Relaxed point defects in Hf3BN2 (Immm)

Each is one defect in a periodic cell, named by the atoms that it adds and removes. Nearby atoms may have rearranged, and its site needn't be the most stable one. Unless it was free, the lattice is the bulk crystal's, which may come from another functional.

Cu in place of one Hf atom (B9CuHf26N18), relaxed in r2SCAN:
54
Lattice="4.911 6.9056 4.9116 -4.911 6.9056 4.9116 -4.911 -6.9056 4.9116" pbc="T T T"
Hf -1.614 2.269 1.664
Hf -3.237 0.001 3.244
N -3.255 -2.296 3.277
N -3.257 2.297 3.278
N 0.004 2.41 3.277
Cu 0.006 0.169 3.834
B -4.907 -4.606 4.91
Hf -4.907 -2.301 4.907
B -1.663 0.002 4.936
Hf -4.907 2.301 4.907
Hf -1.617 2.301 4.889
Hf 1.626 2.301 4.89
B -4.907 4.605 4.908
B -1.639 4.603 4.909
B 1.649 4.603 4.909
Hf -4.906 6.905 4.979
N -3.199 6.902 6.442
N 3.208 6.902 6.445
N -3.272 -2.309 6.533
Hf -3.258 -0.005 6.538
N -3.273 2.307 6.532
N 0.005 2.304 6.532
N 0.004 6.905 6.526
Hf -6.52 4.64 6.579
Hf -3.292 4.638 6.578
Hf 0.005 4.616 6.563
Hf -3.288 9.176 6.575
Hf 0.005 9.196 6.56
Hf -4.906 2.274 8.15
Hf -4.906 -2.285 8.156
Hf -1.635 -2.299 8.16
N -8.182 -0.001 8.194
N -4.905 -0.007 8.165
N -1.63 -0.001 8.194
Hf -1.636 2.3 8.163
N -4.906 4.471 8.185
N -1.648 4.61 8.189
Hf -1.666 6.907 8.155
N -1.646 9.202 8.189
Hf -6.546 0 9.813
Hf -3.267 0 9.813
B -6.55 2.303 9.82
B -3.263 2.303 9.82
Hf -6.51 4.611 9.784
Hf -3.303 4.612 9.785
B -3.237 6.908 9.848
B 0.005 6.904 9.797
N -4.906 4.607 11.435
N -1.63 4.596 11.445
N -1.628 9.213 11.445
Hf -4.907 6.906 11.507
Hf -1.646 6.901 11.45
Hf -3.266 4.606 13.072
Hf -3.265 9.206 13.074

Cu in place of one B atom (B8CuHf27N18), relaxed in r2SCAN:
54
Lattice="4.911 6.9056 4.9116 -4.911 6.9056 4.9116 -4.911 -6.9056 4.9116" pbc="T T T"
Hf -1.629 2.312 1.66
Hf -0.084 0 3.148
N -3.274 -2.303 3.287
N -3.274 2.303 3.287
N -0.004 2.312 3.278
B -4.908 -4.6 4.912
Hf -4.909 -2.303 4.912
Hf -1.639 -2.303 4.912
B -1.61 0 4.912
Hf -4.909 2.303 4.912
Hf -1.639 2.303 4.912
Hf 1.637 2.417 4.912
B -4.908 4.6 4.912
B -1.64 4.6 4.912
B 1.637 4.618 4.912
Hf -4.893 6.906 4.912
Hf -1.655 6.906 4.912
Hf 1.637 6.906 4.912
N -6.544 -2.312 6.545
N -3.274 -2.303 6.536
N -6.544 2.312 6.545
N -3.274 2.303 6.536
N -0.004 2.312 6.545
N -3.274 6.906 6.519
N 0.015 6.906 6.531
N 3.259 6.906 6.531
Hf -3.274 0 6.558
Hf -6.54 4.594 6.572
Hf -3.274 4.606 6.565
Hf -0.008 4.594 6.572
Hf -3.274 9.206 6.565
Hf -0.008 9.217 6.572
Hf -6.464 0 6.676
Hf -0.084 0 6.676
Hf -1.553 6.906 8.059
Hf -4.919 -2.312 8.163
N -8.185 0 8.215
N -4.896 0 8.204
N -1.652 0 8.204
Hf -4.919 2.312 8.163
Hf -1.629 2.312 8.163
N -4.915 4.594 8.189
N -1.633 4.594 8.189
Hf 1.637 6.906 8.177
N -1.633 9.218 8.189
B -6.551 2.305 9.823
B -3.274 2.288 9.823
Hf -3.274 4.489 9.823
Cu -3.274 6.906 9.823
B -0.027 6.906 9.823
N -4.915 4.594 11.457
Hf -6.54 4.594 13.075
Hf -3.274 4.606 13.081
Hf -3.274 9.206 13.081

Cu in place of one N atom (B9CuHf27N17), relaxed in r2SCAN:
54
Lattice="4.911 6.9056 4.9116 -4.911 6.9056 4.9116 -4.911 -6.9056 4.9116" pbc="T T T"
Hf -1.635 2.303 1.652
N -3.274 -2.308 3.282
Hf -0.097 0 3.32
N -3.274 2.308 3.282
N -0.023 2.319 3.304
Hf -0.01 4.593 3.274
B -4.908 -4.596 4.917
B -4.897 0 4.919
B -1.651 0 4.919
Hf -1.629 2.311 4.906
B -4.908 4.596 4.917
B -1.64 4.596 4.917
B 1.637 4.599 4.919
Hf 1.637 6.906 4.936
N -3.274 -2.274 6.549
N -3.274 2.274 6.549
N 0.01 2.302 6.542
Cu -3.274 6.906 6.481
N 0.039 6.906 6.54
N 3.235 6.906 6.54
Hf -3.274 -4.435 6.598
Hf -3.274 0 6.581
Hf -3.274 4.435 6.598
Hf -6.546 4.603 6.563
Hf -0.002 4.603 6.563
Hf -0.002 9.208 6.563
N -4.895 0 8.173
N -1.653 0 8.173
Hf -4.921 2.313 8.185
Hf -1.627 2.313 8.185
Hf 1.637 2.303 8.177
N -4.934 4.586 8.216
N -1.614 4.586 8.216
Hf -1.54 6.906 8.232
Hf 1.637 6.906 8.16
N -1.614 9.225 8.216
Hf -1.627 11.499 8.185
Hf -6.42 0 9.7
Hf -0.128 0 9.7
B -6.551 2.309 9.829
B -3.274 2.306 9.831
Hf -6.54 4.595 9.817
Hf -3.274 4.613 9.824
Hf -0.008 4.595 9.817
B -3.274 6.906 9.808
Hf -3.274 9.199 9.824
Hf -0.008 9.217 9.817
N -4.901 4.603 11.454
N -1.647 4.603 11.454
Hf -4.892 6.906 11.462
Hf -1.656 6.906 11.462
N -1.647 9.208 11.454
Hf -3.274 4.603 13.089
N -3.274 6.906 13.066

Sn in place of one Hf atom (B9Hf26N18Sn), relaxed in r2SCAN:
54
Lattice="4.911 6.9056 4.9116 -4.911 6.9056 4.9116 -4.911 -6.9056 4.9116" pbc="T T T"
Hf -1.654 -2.276 1.667
Hf -1.654 2.281 1.666
N -3.27 -2.326 3.289
N -3.27 2.331 3.289
N 0.005 2.302 3.287
B -4.906 -4.67 4.913
Hf -4.906 -2.326 4.913
Hf -1.641 -2.299 4.913
B -4.906 0.003 4.913
B -1.635 0.003 4.913
Hf -4.906 2.332 4.914
Hf -1.641 2.304 4.913
B -1.631 4.61 4.913
B 1.64 4.61 4.913
B -4.906 4.676 4.913
Hf -1.598 6.908 4.913
N -3.27 -2.326 6.538
Hf -6.518 0.003 6.543
Hf -3.294 0.002 6.544
N -3.27 2.332 6.538
N 0.005 2.302 6.54
N 0.004 6.908 6.54
Hf -3.249 4.63 6.578
Hf 0.005 4.594 6.571
N -3.186 6.908 6.61
N 3.197 6.908 6.606
Hf -3.249 9.186 6.578
Hf 0.005 9.222 6.572
N -8.099 0.003 8.129
N -1.715 0.003 8.131
Hf -4.907 -2.313 8.167
Hf -1.654 -2.276 8.159
N -4.907 0.002 8.199
Hf -8.16 2.281 8.16
Hf -4.907 2.318 8.167
Hf -1.654 2.281 8.16
N -4.906 4.609 8.198
N -1.631 4.58 8.201
Hf -4.906 6.908 8.2
Hf -1.607 6.908 8.195
Hf 1.617 6.908 8.195
N -1.631 9.236 8.201
Sn -9.817 0.003 9.823
Hf -3.301 0.002 9.824
B -6.542 2.301 9.825
B -3.271 2.301 9.825
Hf -3.261 4.606 9.825
B -3.265 6.908 9.825
Hf -3.261 9.21 9.825
N -1.631 4.58 11.449
Hf -4.907 6.908 11.449
N -1.631 9.237 11.449
N -4.906 4.609 11.452
Hf -3.249 4.63 13.071

Sn in place of one B atom (B8Hf27N18Sn), relaxed in r2SCAN:
54
Lattice="4.911 6.9056 4.9116 -4.911 6.9056 4.9116 -4.911 -6.9056 4.9116" pbc="T T T"
Hf 1.642 2.31 1.646
Hf -1.628 2.313 1.657
Hf -0.144 0.003 3.07
Hf -3.269 -4.596 3.269
N -3.27 -2.302 3.294
Hf -3.27 0.003 3.273
N -3.27 2.307 3.294
N -0.003 2.32 3.276
B -4.907 -4.598 4.913
Hf -4.904 -2.303 4.913
B -1.621 0.003 4.913
Hf -4.904 2.308 4.913
Hf -1.635 2.308 4.913
Hf 1.642 2.535 4.913
B -4.907 4.603 4.913
B -1.631 4.603 4.913
B 1.642 4.665 4.913
Hf -4.884 6.908 4.913
Hf -1.654 6.908 4.913
Hf 1.642 6.908 4.913
N -3.27 -2.302 6.533
N -3.27 2.307 6.533
N -3.269 6.908 6.503
N 0.055 6.908 6.513
N 3.228 6.908 6.513
N -6.536 -2.315 6.551
Hf -3.27 0.003 6.554
N -6.536 2.32 6.551
N -0.003 2.32 6.551
Hf -6.539 4.598 6.568
Hf -3.269 4.601 6.557
Hf 0 4.598 6.568
Hf 0 9.218 6.568
Hf -6.395 0.002 6.756
Hf -0.144 0.003 6.756
Hf -1.484 6.908 7.982
Hf -8.18 -2.305 8.181
Hf -4.911 -2.308 8.17
N -8.18 0.003 8.235
N -4.856 0.003 8.225
N -1.682 0.003 8.225
Hf -4.911 2.313 8.17
Hf -1.628 2.313 8.17
N -4.914 4.591 8.188
N -1.625 4.59 8.188
N -1.625 9.226 8.188
B -3.269 2.246 9.825
B -6.542 2.308 9.825
Hf -3.269 4.376 9.825
Hf -6.546 4.603 9.825
Sn -3.269 6.908 9.825
B -0.006 6.908 9.825
N -4.914 4.591 11.462
Hf -6.539 4.598 13.082

Sn in place of one N atom (B9Hf27N17Sn), relaxed in r2SCAN:
54
Lattice="4.911 6.9056 4.9116 -4.911 6.9056 4.9116 -4.911 -6.9056 4.9116" pbc="T T T"
Hf -1.643 2.312 1.653
N -3.274 -2.305 3.279
N -3.274 2.305 3.279
N -0.042 2.33 3.314
Hf -0.011 4.586 3.273
Hf -0.158 0 3.395
B -4.912 -4.591 4.911
B -4.864 0 4.949
B -1.684 0 4.949
Hf -1.626 2.313 4.9
B -4.912 4.591 4.911
B -1.636 4.591 4.911
B 1.637 4.597 4.915
Hf 1.637 6.906 4.952
N -3.274 -2.233 6.546
N -3.274 2.233 6.546
N 0.008 2.301 6.541
Sn -3.274 6.906 6.491
N 0.05 6.906 6.537
N 3.224 6.906 6.537
Hf -3.274 -4.347 6.595
Hf -3.274 0 6.603
Hf -3.274 4.347 6.595
Hf -6.554 4.594 6.564
Hf 0.006 4.594 6.564
Hf 0.006 9.217 6.564
N -4.867 0 8.144
N -1.681 0 8.144
Hf -4.922 2.319 8.185
Hf -1.626 2.319 8.185
N -4.953 4.575 8.225
N -1.595 4.575 8.225
Hf 1.637 6.906 8.158
N -1.595 9.236 8.225
Hf -1.626 11.492 8.185
Hf -1.479 6.906 8.307
Hf -6.34 0 9.646
Hf -0.208 0 9.646
B -6.547 2.315 9.823
B -3.274 2.309 9.827
Hf -6.537 4.593 9.811
Hf -3.274 4.607 9.822
Hf -0.011 4.593 9.811
B -3.274 6.906 9.822
Hf -3.274 9.204 9.822
Hf -0.011 9.218 9.811
N -4.903 4.604 11.452
N -1.645 4.604 11.452
Hf -4.889 6.906 11.457
Hf -1.659 6.906 11.457
N -1.645 9.207 11.452
Hf -3.274 4.608 13.076
N -3.274 6.906 13.053
Hf -3.274 9.204 13.076

Au in place of one Hf atom (AuB9Hf26N18), relaxed in r2SCAN:
54
Lattice="4.911 6.9056 4.9116 -4.911 6.9056 4.9116 -4.911 -6.9056 4.9116" pbc="T T T"
Hf -1.614 2.289 1.658
Hf 1.623 2.289 1.658
N 0.005 2.504 3.249
N -3.254 -2.295 3.276
N -3.254 2.301 3.276
B -4.906 -4.6 4.908
Hf -1.616 2.316 4.882
Hf 1.625 2.316 4.882
B -4.906 4.605 4.908
B -1.641 4.607 4.91
B 1.65 4.607 4.91
B -1.735 0.003 4.972
Hf -4.906 6.908 4.99
N -3.192 6.908 6.428
N 3.202 6.908 6.429
N -3.269 -2.307 6.531
Hf -3.267 0.003 6.55
N -3.269 2.312 6.531
N 0.005 2.294 6.518
N 0.005 6.908 6.526
Hf -6.546 0.003 6.55
Hf -6.525 4.622 6.569
Hf -3.288 4.622 6.569
Hf 0.005 4.618 6.561
Hf 0.005 9.198 6.561
Hf -1.652 6.908 8.15
Hf -4.906 -2.263 8.15
Hf -1.634 -2.296 8.165
N -8.19 0.003 8.199
N -4.906 0.003 8.167
N -1.623 0.003 8.199
Hf -4.906 2.268 8.15
Hf -1.634 2.301 8.165
N -4.906 4.407 8.16
N -1.648 4.61 8.188
Hf 1.661 6.908 8.15
N -1.648 9.206 8.188
Au -4.906 6.908 8.731
Hf -6.546 0.003 9.819
Hf -3.267 0.003 9.819
B -6.552 2.303 9.821
B -3.261 2.303 9.821
Hf -6.527 4.595 9.794
Hf -3.286 4.595 9.794
Hf 0.004 4.605 9.811
B 0.005 6.908 9.796
Hf 0.004 9.211 9.811
B -3.166 6.908 9.883
N -4.906 4.617 11.429
N -1.632 4.599 11.442
N -1.632 9.218 11.442
Hf -4.906 6.908 11.549
Hf -3.267 4.61 13.077
Hf -3.267 9.206 13.077

Au in place of one B atom (AuB8Hf27N18), relaxed in r2SCAN:
54
Lattice="4.911 6.9056 4.9116 -4.911 6.9056 4.9116 -4.911 -6.9056 4.9116" pbc="T T T"
Hf -1.625 2.316 1.662
Hf -0.15 0.003 3.084
N -3.269 -2.302 3.289
Hf -3.27 0.003 3.272
N -3.269 2.307 3.289
N 0.004 2.315 3.28
B -4.904 -4.599 4.913
Hf -4.902 -2.3 4.913
Hf -1.637 -2.301 4.913
B -1.607 0.003 4.913
Hf -4.902 2.305 4.913
Hf -1.637 2.306 4.913
Hf 1.642 2.518 4.913
B -4.904 4.604 4.913
B -1.635 4.604 4.913
B 1.642 4.651 4.913
Hf -4.885 6.908 4.913
Hf -1.654 6.908 4.913
Hf 1.642 6.908 4.913
N -6.542 -2.31 6.547
N -3.269 -2.302 6.538
N -6.542 2.315 6.547
N -3.269 2.307 6.538
N 0.004 2.315 6.546
N -3.269 6.908 6.535
N 0.044 6.908 6.518
N 3.24 6.908 6.518
Hf -3.27 0.003 6.555
Hf -6.536 4.595 6.573
Hf -3.269 4.61 6.564
Hf -0.002 4.595 6.574
Hf -3.269 9.206 6.564
Hf -0.002 9.221 6.574
Hf -6.39 0.003 6.743
Hf -0.149 0.003 6.742
Hf -1.478 6.908 7.995
Hf -4.913 -2.311 8.165
N -8.18 0.003 8.203
N -4.867 0.003 8.22
N -1.671 0.003 8.219
Hf -4.913 2.316 8.164
Hf -1.625 2.316 8.165
N -4.907 4.596 8.192
N -1.632 4.596 8.192
N -1.632 9.221 8.192
B -6.546 2.307 9.825
B -3.269 2.259 9.825
Hf -3.269 4.393 9.825
Au -3.269 6.908 9.825
B -0.02 6.908 9.825
N -4.907 4.596 11.458
Hf -6.536 4.595 13.076
Hf -3.269 4.61 13.085
Hf -3.269 9.206 13.085

Au in place of one N atom (AuB9Hf27N17), relaxed in r2SCAN:
54
Lattice="4.911 6.9056 4.9116 -4.911 6.9056 4.9116 -4.911 -6.9056 4.9116" pbc="T T T"
Hf -1.638 2.304 1.651
N -3.274 -2.307 3.281
N -3.274 2.307 3.281
N -0.025 2.312 3.308
Hf -0.011 4.587 3.275
Hf -0.145 0 3.38
B -4.907 -4.596 4.921
B -4.88 0 4.935
B -1.668 0 4.935
Hf -1.63 2.308 4.905
B -4.907 4.596 4.921
B -1.641 4.596 4.921
B 1.637 4.597 4.92
Hf 1.637 6.906 4.934
N -3.274 -2.248 6.55
N -3.274 2.248 6.55
N 0.012 2.302 6.545
Au -3.274 6.906 6.451
N 0.042 6.906 6.536
N 3.232 6.906 6.536
Hf -3.274 -4.35 6.607
Hf -3.274 0 6.59
Hf -3.274 4.35 6.607
Hf -6.549 4.601 6.562
Hf 0.001 4.601 6.562
Hf 0.001 9.21 6.562
N -4.872 0 8.148
N -1.676 0 8.148
Hf -4.922 2.319 8.186
Hf -1.626 2.319 8.186
N -4.936 4.594 8.219
N -1.612 4.594 8.219
Hf 1.637 6.906 8.158
N -1.612 9.217 8.219
Hf -1.626 11.493 8.186
Hf -1.492 6.906 8.292
Hf -6.338 0 9.638
Hf -0.21 0 9.638
B -6.552 2.31 9.833
B -3.274 2.308 9.831
Hf -6.541 4.597 9.817
Hf -3.274 4.611 9.83
Hf -0.007 4.597 9.817
B -3.274 6.906 9.81
Hf -3.274 9.2 9.83
Hf -0.007 9.214 9.817
N -4.899 4.604 11.456
N -1.649 4.604 11.456
Hf -4.895 6.906 11.456
Hf -1.653 6.906 11.456
N -1.649 9.207 11.456
Hf -3.274 4.606 13.092
N -3.274 6.906 13.057
Hf -3.274 9.206 13.092

Al in place of one Hf atom (AlB9Hf26N18), relaxed in r2SCAN:
54
Lattice="4.911 6.9056 4.9116 -4.911 6.9056 4.9116 -4.911 -6.9056 4.9116" pbc="T T T"
Hf -1.633 -2.254 1.653
Hf -1.633 2.259 1.653
N -3.275 -2.316 3.289
Hf -0.015 0.003 3.255
N -3.275 2.322 3.289
N 0 2.301 3.282
B -4.903 -4.698 4.913
Hf -1.646 -2.298 4.913
B -1.637 0.003 4.913
Hf -1.646 2.303 4.913
B -1.629 4.607 4.913
B 1.643 4.611 4.913
B -4.902 4.703 4.913
Hf -1.591 6.908 4.914
Hf 1.679 6.908 4.913
N -3.275 -2.317 6.538
Hf -3.298 0.002 6.546
N -3.276 2.322 6.537
N 0 2.301 6.545
N -3.256 6.908 6.526
N 0.001 6.908 6.545
Hf -6.542 0.003 6.555
Hf -0.015 0.003 6.572
Hf -3.27 4.625 6.562
Hf 0.003 4.599 6.572
N 3.217 6.908 6.597
Hf -3.27 9.191 6.562
Hf 0.003 9.218 6.572
N -1.695 0.003 8.141
Hf -4.908 -2.307 8.166
Hf -1.633 -2.254 8.174
N -8.169 0.003 8.213
N -4.911 0.003 8.193
Hf -4.908 2.312 8.166
Hf -1.633 2.259 8.174
N -4.911 4.61 8.193
N -1.637 4.59 8.199
Hf -1.63 6.908 8.183
Hf 1.613 6.908 8.191
N -1.637 9.227 8.199
Al -9.564 0.002 9.823
B -6.54 2.304 9.825
B -3.268 2.3 9.825
Hf -3.267 4.606 9.825
Hf -0.008 4.565 9.825
B -3.278 6.908 9.825
B -0.013 6.908 9.825
Hf -3.267 9.211 9.825
Hf -0.007 9.251 9.825
N -4.911 4.61 11.456
N -1.637 4.59 11.451
N -1.637 9.226 11.45
Hf -3.27 4.625 13.088
Hf -3.27 9.192 13.088

Al in place of one B atom (AlB8Hf27N18), relaxed in r2SCAN:
54
Lattice="4.911 6.9056 4.9116 -4.911 6.9056 4.9116 -4.911 -6.9056 4.9116" pbc="T T T"
Hf -1.627 2.313 1.66
Hf 1.637 2.307 1.65
Hf -0.1 0 3.122
N -3.274 -2.305 3.29
N -3.274 2.305 3.29
N -0.008 2.32 3.274
B -4.911 -4.599 4.912
Hf -4.912 -2.303 4.912
B -1.617 0 4.912
Hf -4.912 2.303 4.912
Hf -1.636 2.303 4.912
Hf 1.637 2.453 4.912
B -4.911 4.599 4.912
B -1.637 4.599 4.912
B 1.637 4.633 4.912
Hf -4.887 6.906 4.912
Hf -1.661 6.906 4.912
Hf 1.637 6.906 4.912
N -6.54 -2.32 6.549
N -3.274 -2.305 6.533
N -6.54 2.32 6.549
N -3.274 2.305 6.533
N -0.008 2.32 6.549
N -3.274 6.906 6.498
N 0.027 6.906 6.519
N 3.247 6.906 6.519
Hf -3.274 0 6.55
Hf -6.538 4.592 6.572
Hf -3.274 4.598 6.562
Hf -0.01 4.592 6.572
Hf -0.01 9.219 6.572
Hf -6.448 0 6.701
Hf -0.1 0 6.701
Hf -1.537 6.906 8.034
Hf -4.921 -2.313 8.163
N -8.185 0 8.237
N -4.884 0 8.216
N -1.664 0 8.216
Hf -4.921 2.313 8.163
Hf -1.627 2.313 8.163
Hf 1.637 2.307 8.173
N -4.919 4.585 8.186
N -1.629 4.585 8.186
Hf 1.637 6.906 8.184
N -1.629 9.226 8.186
B -6.548 2.306 9.823
B -3.274 2.272 9.823
Hf -3.274 4.453 9.823
Hf -6.547 4.602 9.823
Al -3.274 6.906 9.823
B -0.02 6.906 9.823
N -4.919 4.585 11.46
Hf -6.538 4.592 13.075
Hf -3.274 4.598 13.085

Al in place of one N atom (AlB9Hf27N17), relaxed in r2SCAN:
54
Lattice="4.911 6.9056 4.9116 -4.911 6.9056 4.9116 -4.911 -6.9056 4.9116" pbc="T T T"
Hf -1.64 2.308 1.655
N -3.274 -2.307 3.281
Hf -0.117 0 3.334
N -3.274 2.307 3.281
N -0.039 2.335 3.313
Hf -0.011 4.59 3.275
B -4.909 -4.599 4.916
B -4.885 0 4.929
B -1.663 0 4.929
Hf -1.627 2.317 4.901
B -4.909 4.599 4.916
B -1.639 4.599 4.916
B 1.637 4.597 4.917
Hf 1.637 6.906 4.949
N -3.274 -2.255 6.549
N -3.274 2.255 6.549
N 0.009 2.3 6.539
Al -3.274 6.906 6.489
N 0.048 6.906 6.542
N 3.226 6.906 6.542
Hf -3.274 -4.412 6.601
Hf -3.274 0 6.586
Hf -3.274 4.412 6.601
Hf -6.551 4.597 6.566
Hf 0.003 4.597 6.566
Hf 0.003 9.214 6.566
N -4.882 0 8.16
N -1.666 0 8.16
Hf -4.922 2.316 8.186
Hf -1.626 2.316 8.186
N -4.95 4.571 8.225
N -1.598 4.571 8.225
Hf -1.52 6.906 8.246
Hf 1.637 6.906 8.156
N -1.598 9.24 8.225
Hf -1.626 11.495 8.186
Hf -6.389 0 9.688
Hf -0.159 0 9.688
B -6.55 2.307 9.828
B -3.274 2.308 9.829
Hf -6.538 4.588 9.813
Hf -3.274 4.609 9.817
Hf -0.01 4.588 9.813
B -3.274 6.906 9.812
Hf -3.274 9.203 9.817
Hf -0.01 9.223 9.813
N -4.902 4.606 11.451
N -1.646 4.606 11.451
Hf -4.887 6.906 11.458
Hf -1.661 6.906 11.458
N -1.646 9.206 11.451
Hf -3.274 4.613 13.084
N -3.274 6.906 13.053
Hf -3.274 9.198 13.084

Y in place of one Hf atom (B9Hf26N18Y), relaxed in r2SCAN:
54
Lattice="4.911 6.9056 4.9116 -4.911 6.9056 4.9116 -4.911 -6.9056 4.9116" pbc="T T T"
Y 0 0 0
Hf -1.642 2.317 1.658
Hf 1.642 2.317 1.658
N -3.272 -2.3 3.283
Hf 0 0 3.261
N -3.272 2.3 3.283
N 0 2.306 3.288
B -4.911 -4.533 4.912
Hf -4.911 -2.281 4.912
Hf -1.636 -2.3 4.912
B -4.911 0 4.912
B -1.634 0 4.912
Hf -4.911 2.281 4.912
Hf -1.636 2.3 4.912
Hf 1.636 2.3 4.912
B -4.911 4.533 4.912
B -1.637 4.602 4.912
B 1.637 4.602 4.912
Hf -1.636 6.906 4.912
Hf 1.636 6.906 4.912
N -3.272 -2.3 6.54
N -3.272 2.3 6.54
N 0 2.306 6.535
N 0 6.906 6.535
Hf -6.549 0 6.562
Hf -3.273 0 6.562
Hf 0 0 6.562
Hf -6.553 4.589 6.57
Hf -3.269 4.589 6.57
Hf 0 4.607 6.563
N -3.217 6.906 6.592
N 3.217 6.906 6.592
Hf 0 9.204 6.563
N -8.128 0 8.142
N -1.694 0 8.142
Hf -4.911 -2.298 8.172
N -4.911 0 8.2
Hf -4.911 2.298 8.172
Hf -1.642 2.317 8.165
Hf 1.642 2.317 8.165
N -4.911 4.6 8.2
N -1.639 4.606 8.195
Hf -1.638 6.906 8.172
Hf 1.638 6.906 8.172
N -1.639 9.205 8.195
B -6.548 2.304 9.823
B -3.274 2.304 9.823
Hf -3.275 4.605 9.823
B -3.277 6.906 9.823
N -4.911 4.6 11.446
N -1.639 4.606 11.452
N -1.639 9.205 11.452
Hf -6.553 4.589 13.076
Hf -3.269 4.589 13.076

Y in place of one B atom (B8Hf27N18Y), relaxed in r2SCAN:
54
Lattice="4.911 6.9056 4.9116 -4.911 6.9056 4.9116 -4.911 -6.9056 4.9116" pbc="T T T"
N -1.622 -0.007 1.65
Hf -1.644 -2.308 1.668
Hf -1.635 2.314 1.67
Hf -0.07 -0.018 3.207
N -3.279 -2.318 3.287
Hf -3.258 -0.015 3.271
N -0.057 2.324 3.257
Hf -1.663 -2.319 4.913
B -1.626 -0.007 4.913
Hf -4.912 2.31 4.913
Hf -1.706 2.295 4.913
Hf 1.356 2.618 4.913
B -1.654 4.588 4.913
B 1.633 4.698 4.913
Hf -4.903 6.896 4.913
Hf -1.66 6.9 4.913
N -3.279 -2.318 6.54
N -3.304 2.287 6.541
N -3.318 6.883 6.485
N 0.118 6.915 6.46
N -6.557 -2.336 6.569
Hf -3.258 -0.015 6.556
Hf -0.07 -0.018 6.62
N -0.057 2.324 6.57
Hf -3.295 4.585 6.551
Hf -0.007 4.587 6.571
Hf -3.274 9.181 6.579
Hf -6.362 -0.138 6.971
Hf -1.451 6.768 7.766
Hf -4.918 -2.319 8.167
Hf -1.644 -2.308 8.159
N -1.622 -0.007 8.177
Hf -4.913 2.333 8.178
Hf -1.635 2.314 8.156
N -4.92 4.595 8.189
N -1.646 4.57 8.169
N -1.687 9.15 8.221
N 1.607 9.193 8.197
Hf 1.616 11.49 8.187
N -8.229 -0.022 8.253
N -4.793 0.009 8.278
Hf -3.25 0.041 9.825
B -6.558 2.295 9.825
B -3.287 2.332 9.825
B -0.006 2.301 9.825
Hf -3.31 4.533 9.825
Hf -0.014 4.601 9.825
B -0.091 6.884 9.825
Y -2.499 7.388 9.825
B -0.027 11.491 9.825
N -1.687 9.15 11.429
Hf -4.913 2.333 11.472
N -4.92 4.595 11.461
Hf -3.274 9.181 13.071

Y in place of one N atom (B9Hf27N17Y), relaxed in r2SCAN:
54
Lattice="4.911 6.9056 4.9116 -4.911 6.9056 4.9116 -4.911 -6.9056 4.9116" pbc="T T T"
Hf -1.644 2.332 1.693
N -3.269 -2.324 3.313
Hf -0.057 0.003 3.298
N -3.269 2.329 3.313
N -0.036 2.339 3.331
Hf 0.004 4.578 3.286
B -1.612 0.003 4.9
Hf -1.624 2.327 4.913
B 1.642 4.592 4.941
Hf 1.642 6.908 4.947
B -4.871 -4.673 4.978
B -4.871 4.678 4.978
B -1.668 4.678 4.978
Y -3.27 6.907 5.638
Hf -3.27 0.003 6.537
N -6.552 -2.291 6.569
N -3.269 -2.265 6.56
N -6.552 2.296 6.569
N -3.269 2.27 6.56
N 0.013 2.296 6.569
Hf -6.555 4.579 6.604
Hf 0.016 4.579 6.604
N 0.097 6.908 6.629
N 3.187 6.908 6.63
Hf 0.016 9.238 6.604
Hf -3.269 -4.354 6.704
Hf -3.269 4.359 6.704
N -4.804 0.003 8.05
N -1.735 0.003 8.05
Hf -8.18 -2.234 8.2
Hf -8.18 2.239 8.2
Hf -4.907 2.332 8.197
Hf -1.632 2.332 8.197
N -4.947 4.572 8.242
N -1.592 4.572 8.242
Hf -1.571 6.908 8.209
Hf 1.642 6.908 8.176
N -1.592 9.245 8.242
Hf -1.632 11.484 8.197
Hf -5.961 0.003 9.704
Hf -0.578 0.003 9.704
Hf -6.535 4.584 9.825
Hf -0.004 4.584 9.825
B -3.269 6.908 9.819
B -0.016 6.908 9.812
Hf -0.004 9.232 9.824
B -6.578 2.233 9.89
B -3.269 2.318 9.853
Hf -3.269 4.609 9.852
Hf -3.269 9.208 9.852
N -4.898 4.615 11.48
Hf -4.902 6.908 11.451
Hf -1.637 6.908 11.451
N -3.269 6.908 13.034

Pd in place of one Hf atom (B9Hf26N18Pd), relaxed in r2SCAN:
54
Lattice="4.911 6.9056 4.9116 -4.911 6.9056 4.9116 -4.911 -6.9056 4.9116" pbc="T T T"
Hf 0 0 0.077
Hf -1.618 2.285 1.663
Hf 1.618 2.285 1.663
N 0 2.487 3.245
N -3.256 -2.299 3.276
N -3.256 2.299 3.276
Pd 0 0 3.79
Hf -1.608 2.301 4.877
Hf 1.608 2.301 4.877
B -1.643 4.604 4.909
B 1.643 4.604 4.909
B -1.685 0 4.952
N -3.199 6.906 6.443
N 3.199 6.906 6.443
N -3.272 -2.31 6.53
Hf -3.263 0 6.542
N -3.272 2.31 6.53
N 0 2.297 6.523
N 0 6.906 6.52
Hf 0 0 6.622
Hf -6.529 4.621 6.574
Hf -3.293 4.621 6.574
Hf 0 4.61 6.562
Hf 0 9.201 6.562
Hf -4.911 -2.27 8.145
Hf -4.911 2.27 8.145
Hf -1.648 6.906 8.147
Hf 1.648 6.906 8.147
Hf -1.641 -2.296 8.165
N -8.192 0 8.205
N -4.911 0 8.156
N -1.63 0 8.205
Hf -1.641 2.296 8.165
N -4.911 4.418 8.157
N -1.655 4.607 8.187
N -1.655 9.204 8.187
Hf -6.546 0 9.822
Hf -3.276 0 9.822
B -6.554 2.302 9.82
B -3.268 2.302 9.82
B 0 2.302 9.821
Hf -6.519 4.605 9.789
Hf -3.303 4.605 9.789
Hf 0 4.603 9.809
B 0 6.906 9.796
Hf 0 9.208 9.809
B 0 11.509 9.821
B -3.226 6.906 9.864
N -4.911 4.608 11.435
N -1.639 4.595 11.442
N -1.639 9.216 11.442
Hf -1.648 6.906 11.453
Hf -3.27 4.609 13.077
Hf -3.27 9.202 13.077
